Relaxed crystal structures

Fe4Al3Ge (P4/mmm), relaxed in r2SCAN:
{"group": "P4/mmm", "cell": {"a": 2.907, "c": 11.659}, "sites": [["Fe", "2g", 0, 0, 0.1275], ["Fe", "2g", 0, 0, 0.3824], ["Al", "1c", 0.5, 0.5, 0], ["Al", "2h", 0.5, 0.5, 0.2543], ["Ge", "1d", 0.5, 0.5, 0.5]]}

Cr2AlGe3 (C2), relaxed in r2SCAN:
{"group": "C2", "cell": {"a": 4.805, "b": 8.413, "c": 4.944, "beta": 118.49}, "sites": [["Cr", "2a", 0, 0, 0], ["Al", "2a", 0, 0.3306, 0], ["Ge", "2a", 0, 0.6711, 0], ["Cr", "2b", 0, 0.7401, 0.5], ["Ge", "2b", 0, 0.0737, 0.5], ["Ge", "2b", 0, 0.4114, 0.5]]}

Mn2Al3Ge (C2), relaxed in r2SCAN:
{"group": "C2", "cell": {"a": 4.773, "b": 8.084, "c": 5.223, "beta": 122.18}, "sites": [["Mn", "2a", 0, 0, 0], ["Al", "2a", 0, 0.3323, 0], ["Ge", "2a", 0, 0.6707, 0], ["Mn", "2b", 0, 0.7022, 0.5], ["Al", "2b", 0, 0.0333, 0.5], ["Al", "2b", 0, 0.3719, 0.5]]}

Mn2Al3Ge (C2), no spin, relaxed in r2SCAN:
{"group": "C2", "cell": {"a": 4.617, "b": 7.86, "c": 4.837, "beta": 118.02}, "sites": [["Mn", "2a", 0, 0, 0], ["Al", "2a", 0, 0.3278, 0], ["Ge", "2a", 0, 0.6733, 0], ["Mn", "2b", 0, 0.7515, 0.5], ["Al", "2b", 0, 0.0779, 0.5], ["Al", "2b", 0, 0.4236, 0.5]]}

Fe2AlGe2 (P-4c2), relaxed in r2SCAN:
{"group": "P-4c2", "cell": {"a": 5.646, "c": 8.996}, "sites": [["Fe", "2c", 0, 0, 0], ["Fe", "2b", 0.5, 0.5, 0.25], ["Fe", "4i", 0, 0.5, 0.1179], ["Al", "4e", 0.1712, 0.1712, 0.25], ["Ge", "8j", 0.3305, 0.2208, 0.5883]]}

Cr3Al2Ge4 (C2), relaxed in r2SCAN:
{"group": "C2", "cell": {"a": 4.689, "b": 8.168, "c": 6.586, "beta": 89.93}, "sites": [["Cr", "2a", 0, 0.5, 0], ["Ge", "2a", 0, 0.1674, 0], ["Ge", "2a", 0, 0.8392, 0], ["Cr", "4c", 0.2448, 0.2681, 0.3286], ["Al", "4c", 0.2532, 0.5989, 0.3371], ["Ge", "4c", 0.2547, 0.9309, 0.3368]]}

Cr3Al2Ge4 (Fdd2), relaxed in r2SCAN:
{"group": "Fdd2", "cell": {"a": 14.256, "b": 8.755, "c": 8.347}, "sites": [["Cr", "8a", 0, 0, 0], ["Cr", "16b", 0.3355, -0.0075, -0.0062], ["Ge", "8a", 0, 0, 0.3275], ["Al", "16b", 0.3335, -0.0034, 0.3315], ["Ge", "8a", 0, 0, 0.6746], ["Ge", "16b", 0.3313, -0.0067, 0.6568]]}

Mn3Al4Ge2 (Fdd2), relaxed in r2SCAN:
{"group": "Fdd2", "cell": {"a": 14.147, "b": 8.787, "c": 8.192}, "sites": [["Mn", "8a", 0, 0, 0], ["Mn", "16b", 0.3332, -0.0044, -0.0084], ["Al", "8a", 0, 0, 0.3267], ["Al", "16b", 0.3349, -0.0018, 0.3245], ["Al", "8a", 0, 0, 0.6682], ["Ge", "16b", 0.3306, -0.0035, 0.6623]]}

Mn2Al3Ge (P21), relaxed in r2SCAN:
{"group": "P2_1", "cell": {"a": 4.719, "b": 8.788, "c": 4.737, "beta": 119.78}, "sites": [["Mn", "2a", 0.0421, 0, 0.297], ["Mn", "2a", 0.4265, 0.7572, 0.6893], ["Al", "2a", 0.1059, 0.7525, 0.0322], ["Al", "2a", 0.2927, 0.4981, 0.3639], ["Al", "2a", 0.3865, 0.0075, 0.9786], ["Ge", "2a", 0.2169, 0.2518, 0.6268]]}

Mn3Al4Ge2 (C2), relaxed in r2SCAN:
{"group": "C2", "cell": {"a": 4.722, "b": 8.059, "c": 6.717, "beta": 89.15}, "sites": [["Mn", "2a", 0, 0.5, 0], ["Al", "2a", 0, 0.167, 0], ["Al", "2a", 0, 0.8297, 0], ["Mn", "4c", 0.2841, 0.2088, 0.3355], ["Ge", "4c", 0.27, 0.5447, 0.3255], ["Al", "4c", 0.2742, 0.8781, 0.3356]]}

Cr3Al2Ge4 (Pmmn), relaxed in r2SCAN:
{"group": "Pmmn", "origin": 2, "cell": {"a": 12.096, "b": 4.024, "c": 5.8}, "sites": [["Cr", "2b", 0.25, 0.75, 0.0059], ["Cr", "4f", 0.0852, 0.25, 0.0034], ["Al", "4f", 0.584, 0.25, 0.2919], ["Ge", "2a", 0.25, 0.25, 0.2861], ["Ge", "2a", 0.25, 0.25, 0.723], ["Ge", "4f", 0.5759, 0.25, 0.7231]]}

Cr3Al2Ge4 (I4/mmm), relaxed in r2SCAN:
{"group": "I4/mmm", "cell": {"a": 2.942, "c": 34.568}, "sites": [["Cr", "2a", 0, 0, 0], ["Cr", "4e", 0, 0, 0.0953], ["Al", "4e", 0, 0, 0.4523], ["Ge", "4e", 0, 0, 0.3535], ["Ge", "4e", 0, 0, 0.2203]]}
